Relaxed structures: P6/mmm CoSn(20-21) on I4/m Zr5Te4(110)

3 cells of CoSn(20-21) on 5 of Zr5Te4(110), with [01-1-2] along [1-15]; the film is strained by +1.8% and −2.6% in the plane and +0.4% along its normal. The learned potential PET-MAD placed the film on the substrate, for up to three pairs of terminations. DFT then relaxed up to 6 Å on each side of the interface, with the rest of the substrate held and the rest of the film rigid, and the same atoms of each slab alone.

The interface (54 Co, 54 Sn, 40 Te and 50 Zr atoms), relaxed in r2SCAN+rVV10:
198
Lattice="-9.674 -7.6397 0 9.674 -7.6397 0 0 0 40.32" pbc="T T F"
Te -0.001 -13.599 7.392
Te -5.806 -5.959 7.392
Te -1.936 -5.959 7.392
Te 1.933 -5.959 7.392
Te 5.803 -5.959 7.392
Zr -7.741 -8.093 7.747
Zr -3.872 -8.093 7.747
Zr -0.002 -8.093 7.747
Zr 3.867 -8.093 7.747
Zr 7.737 -8.093 7.747
Te -5.805 -10.215 8.173
Te -1.936 -10.215 8.173
Te 1.934 -10.215 8.173
Te 5.804 -10.215 8.173
Te -0.001 -2.575 8.173
Zr -1.934 -12.844 9.476
Zr 1.936 -12.844 9.476
Zr -3.869 -5.205 9.476
Zr 0.001 -5.205 9.476
Zr 3.87 -5.205 9.476
Zr -5.805 -7.651 9.996
Zr -1.935 -7.651 9.996
Zr 1.934 -7.651 9.996
Zr 5.804 -7.651 9.996
Zr 0 -0.012 9.996
Zr -3.868 -10.102 10.399
Zr 0.002 -10.102 10.399
Zr 3.871 -10.102 10.399
Zr -1.933 -2.463 10.399
Zr 1.937 -2.463 10.399
Te 0 -12.735 11.703
Te -5.804 -5.096 11.703
Te -1.935 -5.095 11.703
Te 1.935 -5.096 11.703
Te 5.804 -5.096 11.703
Zr -7.739 -7.193 12.414
Zr -3.87 -7.193 12.414
Zr 0 -7.193 12.414
Zr 3.87 -7.193 12.414
Zr 7.739 -7.193 12.414
Te -5.804 -9.396 12.491
Te -1.935 -9.396 12.491
Te 1.935 -9.396 12.491
Te 5.804 -9.396 12.491
Te 0 -1.756 12.491
Te -1.935 -13.523 15.043
Te 1.935 -13.523 15.043
Te -3.87 -5.884 15.043
Te 0 -5.884 15.043
Te 3.87 -5.884 15.043
Zr -5.804 -8.086 15.12
Zr -1.935 -8.086 15.12
Zr 1.935 -8.086 15.12
Zr 5.804 -8.086 15.12
Zr 0 -0.447 15.12
Te -3.867 -10.197 15.779
Te 0.036 -10.175 15.821
Te 1.948 -2.565 15.772
Te -1.974 -2.54 15.796
Te 3.874 -10.158 15.87
Zr 0.009 -12.807 17.122
Zr -5.777 -5.184 17.137
Zr -1.978 -5.177 17.115
Zr 2.014 -5.185 17.184
Zr 5.744 -5.186 17.164
Zr -7.742 -7.65 17.542
Zr -3.855 -7.643 17.582
Zr 0.039 -7.624 17.598
Zr 7.695 -7.642 17.614
Zr 3.898 -7.614 17.681
Zr -1.923 -10.103 17.947
Zr -0.026 -2.495 17.914
Zr -5.787 -10.16 17.959
Zr 1.944 -10.078 18.065
Zr 5.834 -10.134 18.061
Te 0.001 -5.102 19.232
Te 1.948 -12.775 19.309
Te -1.94 -12.686 19.271
Te -3.887 -5.155 19.38
Te 3.901 -5.099 19.514
Te 1.88 -1.809 19.933
Te -3.827 -9.406 20.018
Zr -0.115 -14.784 20.068
Te -0.099 -9.369 20.069
Te 3.927 -9.427 20.115
Te -1.815 -1.851 20.129
Zr -1.847 -7.098 20.23
Zr -5.869 -7.236 20.305
Zr 5.998 -7.141 20.327
Zr 1.865 -7.143 20.386
Sn 1.171 -4.847 22.223
Co 3.818 -4.998 22.282
Sn 1.356 -10.559 22.428
Sn -8.309 -7.319 22.418
Co -0.984 -13.848 22.521
Co -0.624 -8.799 22.496
Co -1.009 -1.164 22.497
Co 3.853 -10.069 22.551
Sn -5.68 -10.034 22.647
Co -0.851 -6.394 22.557
Sn -5.582 -4.96 22.612
Sn -3.285 -12.618 22.668
Co -5.794 -7.47 22.72
Co -0.933 -3.545 22.723
Co -0.867 -11.585 22.753
Sn -3.208 -7.505 22.795
Sn 3.847 -7.489 22.792
Sn 6.414 -10.075 22.947
Sn -2.355 -10.058 24.103
Sn 7.221 -7.474 24.174
Sn -2.37 -5.032 24.181
Co -4.615 -11.365 24.535
Sn 0.327 -7.528 24.538
Co 0.116 -15.168 24.566
Co 0.183 -10.071 24.634
Co -4.559 -8.786 24.599
Co 5.027 -6.179 24.617
Co 0.181 -4.959 24.584
Co -4.637 -3.7 24.641
Sn 0.272 -2.394 24.562
Sn 0.22 -12.65 24.69
Co 5.025 -8.789 24.651
Co -4.601 -6.256 24.65
Sn 2.773 -4.952 24.791
Sn 2.819 -10.049 24.947
Sn -6.854 -7.536 25.005
Sn -6.109 -10.1 26.258
Sn 3.538 -7.471 26.288
Sn -6.131 -4.972 26.287
Co -3.519 -10.084 26.504
Co 6.135 -7.504 26.537
Co -3.521 -4.968 26.548
Co 1.308 -13.911 26.614
Co 1.314 -11.323 26.601
Sn 6.175 -10.065 26.584
Co 1.311 -8.796 26.58
Sn -3.478 -7.524 26.575
Co 1.32 -6.219 26.559
Sn 6.189 -4.961 26.56
Co 1.322 -3.706 26.558
Co 1.304 -1.151 26.589
Sn -0.955 -10.056 26.878
Sn 8.722 -7.528 26.872
Sn -0.938 -4.97 26.873
Sn -0.144 -12.611 28.268
Sn -0.144 -7.518 28.268
Sn -0.144 -2.425 28.268
Co -2.409 -11.348 28.546
Co -2.409 -8.782 28.544
Co 7.265 -8.801 28.546
Co -2.409 -6.255 28.546
Co 7.265 -6.235 28.544
Co -2.409 -3.688 28.544
Co 2.439 -12.611 28.591
Sn 2.418 -10.064 28.59
Sn -7.256 -7.517 28.59
Co 2.439 -7.518 28.591
Sn 2.418 -4.971 28.59
Co 2.439 -2.424 28.591
Sn -4.647 -10.063 28.901
Sn 5.027 -7.517 28.901
Sn -4.647 -4.97 28.901
Sn 5.84 -10.064 30.273
Sn -3.834 -7.517 30.273
Sn 5.84 -4.971 30.273
Co -1.261 -12.611 30.544
Sn -1.359 -10.065 30.483
Co -1.261 -7.518 30.544
Sn 8.315 -7.518 30.483
Sn -1.359 -4.972 30.483
Co -1.261 -2.425 30.544
Co 3.559 -11.307 30.571
Co -6.115 -8.76 30.571
Co 3.559 -8.82 30.574
Co -6.115 -6.273 30.574
Co 3.559 -6.213 30.571
Co 3.559 -3.727 30.574
Sn 1.382 -12.608 30.956
Sn 1.382 -7.515 30.956
Sn 1.382 -2.422 30.956
Co -0.209 -13.97 32.35
Co -0.206 -11.249 32.35
Co -0.209 -8.877 32.35
Co -0.206 -6.156 32.35
Co -0.209 -3.784 32.35
Co -0.206 -1.063 32.35
Sn 2.148 -10.064 32.504
Co 4.81 -10.062 32.52
Sn -7.526 -7.517 32.504
Co -4.864 -7.516 32.52
Sn 2.148 -4.971 32.504
Co 4.81 -4.969 32.52
Sn -5.024 -10.062 32.55
Sn 4.65 -7.515 32.55
Sn -5.024 -4.968 32.55
Sn -2.303 -12.609 32.986
Sn -2.303 -7.515 32.986
Sn -2.303 -2.422 32.986

The strained slab of P6/mmm CoSn(20-21) alone (54 Co and 54 Sn atoms), relaxed in r2SCAN+rVV10:
108
Lattice="-9.674 -7.6397 0 9.674 -7.6397 0 0 0 24" pbc="T T F"
Sn 1.229 -10.075 6.562
Sn -8.444 -7.527 6.562
Sn 1.229 -4.981 6.562
Sn -5.709 -10.074 7.013
Co 3.796 -10.074 7.049
Co -5.878 -7.527 7.049
Sn 3.965 -7.527 7.013
Sn -5.71 -4.981 7.013
Co 3.796 -4.981 7.049
Sn -3.242 -12.62 7.064
Sn 6.432 -10.074 7.064
Sn -3.242 -7.527 7.064
Co -0.862 -13.779 7.23
Co -0.862 -11.463 7.23
Co -0.862 -8.685 7.231
Co -0.862 -6.369 7.23
Co -0.862 -3.591 7.23
Co -0.862 -1.275 7.23
Sn -2.457 -10.074 8.605
Sn 7.216 -7.527 8.605
Sn -2.457 -4.981 8.605
Co -4.636 -11.375 8.987
Co 0.192 -10.074 9.004
Co -4.636 -8.772 8.987
Co 5.038 -8.829 8.987
Co -9.482 -7.527 9.004
Co -4.636 -6.282 8.987
Co 5.037 -6.226 8.987
Co 0.192 -4.981 9.005
Co -4.636 -3.679 8.987
Sn 0.331 -12.62 9.092
Sn 0.33 -7.527 9.093
Sn 0.33 -2.434 9.093
Sn 2.76 -10.074 9.294
Sn -6.914 -7.527 9.295
Sn 2.76 -4.981 9.294
Sn -6.096 -10.074 10.677
Sn 3.577 -7.527 10.677
Sn -6.097 -4.981 10.677
Co 1.347 -13.911 11.035
Co 1.347 -11.33 11.035
Co -3.512 -10.074 10.967
Sn 6.184 -10.074 10.958
Co 1.347 -8.818 11.035
Sn -3.49 -7.527 10.958
Co 6.162 -7.527 10.967
Co 1.347 -6.237 11.035
Co -3.512 -4.981 10.967
Sn 6.184 -4.981 10.958
Co 1.347 -3.724 11.035
Co 1.347 -1.144 11.035
Sn -0.924 -10.074 11.289
Sn 8.75 -7.528 11.289
Sn -0.925 -4.981 11.289
Sn -0.12 -12.62 12.688
Sn -0.12 -7.527 12.688
Sn -0.12 -2.434 12.688
Co 2.462 -12.62 13.011
Co -2.386 -11.357 12.966
Sn 2.442 -10.073 13.011
Co -2.385 -8.791 12.965
Co 7.288 -8.81 12.966
Sn -7.232 -7.527 13.011
Co 2.462 -7.527 13.011
Co -2.385 -6.264 12.966
Co 7.289 -6.244 12.965
Sn 2.442 -4.98 13.011
Co -2.385 -3.698 12.965
Co 2.462 -2.433 13.011
Sn -4.623 -10.072 13.321
Sn 5.051 -7.526 13.321
Sn -4.623 -4.979 13.321
Sn 5.864 -10.073 14.693
Sn -3.81 -7.526 14.693
Sn 5.864 -4.98 14.693
Sn -1.335 -10.074 14.903
Sn 8.339 -7.527 14.903
Sn -1.335 -4.981 14.903
Co -1.237 -12.62 14.964
Co 3.583 -11.316 14.992
Co -6.091 -8.769 14.992
Co 3.583 -8.829 14.994
Co -1.237 -7.527 14.964
Co -6.091 -6.282 14.994
Co 3.583 -6.223 14.992
Co 3.583 -3.736 14.994
Co -1.237 -2.434 14.964
Sn 1.406 -12.617 15.377
Sn 1.406 -7.524 15.377
Sn 1.406 -2.431 15.377
Co -0.185 -13.979 16.77
Co -0.182 -11.258 16.771
Co -0.185 -8.886 16.77
Co -0.182 -6.165 16.771
Co -0.185 -3.793 16.77
Co -0.182 -1.072 16.771
Sn 2.171 -10.073 16.924
Co 4.834 -10.072 16.94
Sn -7.503 -7.526 16.924
Co -4.84 -7.525 16.94
Sn 2.171 -4.98 16.924
Co 4.834 -4.978 16.94
Sn -5 -10.071 16.971
Sn 4.673 -7.524 16.971
Sn -5 -4.978 16.971
Sn -2.279 -12.618 17.406
Sn -2.279 -7.524 17.406
Sn -2.279 -2.431 17.406
